Relaxed crystal structures

Ca6PbSn2 (P-3m1), relaxed in r2SCAN:
{"group": "P-3m1", "cell": {"a": 5.345, "c": 13.092}, "sites": [["Pb", "1a", 0, 0, 0], ["Sn", "2d", "1/3", "2/3", 0.6662], ["Ca", "2c", 0, 0, 0.251], ["Ca", "2d", "1/3", "2/3", 0.9158], ["Ca", "2d", "1/3", "2/3", 0.4168]]}
